Relaxed surfaces of GaBO3 (R-3c)

Miller indices refer to the conventional cell with roughly a = 4.5 Å, c = 14.1 Å. A slab's termination, or an adsorbate's site, needn't be the most stable one. Unless it was free, the lattice is the bulk crystal's, which may come from another functional.

A (01-18) slab (14 B, 14 Ga and 42 O atoms), relaxed in r2SCAN:
70
Lattice="4.5722 0 0 0 11.5712 0 0 0 24.6323" pbc="T T F"
O 0.396 2.76 6.921
O 4.176 8.546 6.921
B 4.373 1.584 7.335
B 0.199 7.369 7.335
O 3.055 1.502 7.52
O 1.517 7.288 7.52
O 0.603 0.384 7.644
O 3.969 6.17 7.644
Ga 0.039 4.376 7.71
Ga 4.533 10.161 7.71
O 1.709 4.706 8.5
O 2.864 10.492 8.5
Ga 2.209 0.772 8.973
Ga 2.363 6.558 8.973
B 2.294 3.604 9.083
B 2.279 9.39 9.083
O 3.657 3.658 9.19
O 0.915 9.444 9.19
O 1.557 2.559 9.561
O 3.015 8.344 9.561
O 3.868 1.101 10.199
O 0.704 6.887 10.199
O 1.365 0.03 10.654
B 4.558 0.026 10.688
Ga 4.567 2.879 10.731
B 0.015 5.811 10.688
O 3.207 5.816 10.654
Ga 0.006 8.664 10.731
O 0.696 4.713 11.181
O 3.876 10.499 11.181
O 2.969 3.274 11.843
O 1.603 9.059 11.843
O 0.909 2.183 12.316
B 2.285 2.183 12.316
Ga 2.286 5.076 12.316
B 2.287 7.969 12.316
O 3.664 7.969 12.316
Ga 2.286 10.862 12.316
O 2.969 1.093 12.789
O 1.603 6.878 12.789
O 3.876 5.439 13.452
O 0.696 11.224 13.452
Ga 4.567 1.488 13.901
B 4.558 4.341 13.945
Ga 0.006 7.273 13.901
B 0.015 10.126 13.945
O 1.365 4.336 13.978
O 3.207 10.122 13.978
O 3.868 3.265 14.433
O 0.704 9.051 14.433
O 1.557 1.808 15.071
O 3.015 7.593 15.071
O 3.657 0.708 15.442
O 0.915 6.494 15.442
B 2.294 0.762 15.549
B 2.279 6.547 15.549
Ga 2.209 3.594 15.66
Ga 2.363 9.38 15.66
O 2.864 5.446 16.132
O 1.709 11.231 16.132
Ga 4.533 5.776 16.922
Ga 0.039 11.562 16.922
O 0.603 3.982 16.988
O 3.969 9.768 16.988
O 3.055 2.864 17.113
O 1.517 8.65 17.113
B 4.373 2.783 17.297
B 0.199 8.568 17.297
O 0.396 1.606 17.711
O 4.176 7.392 17.711
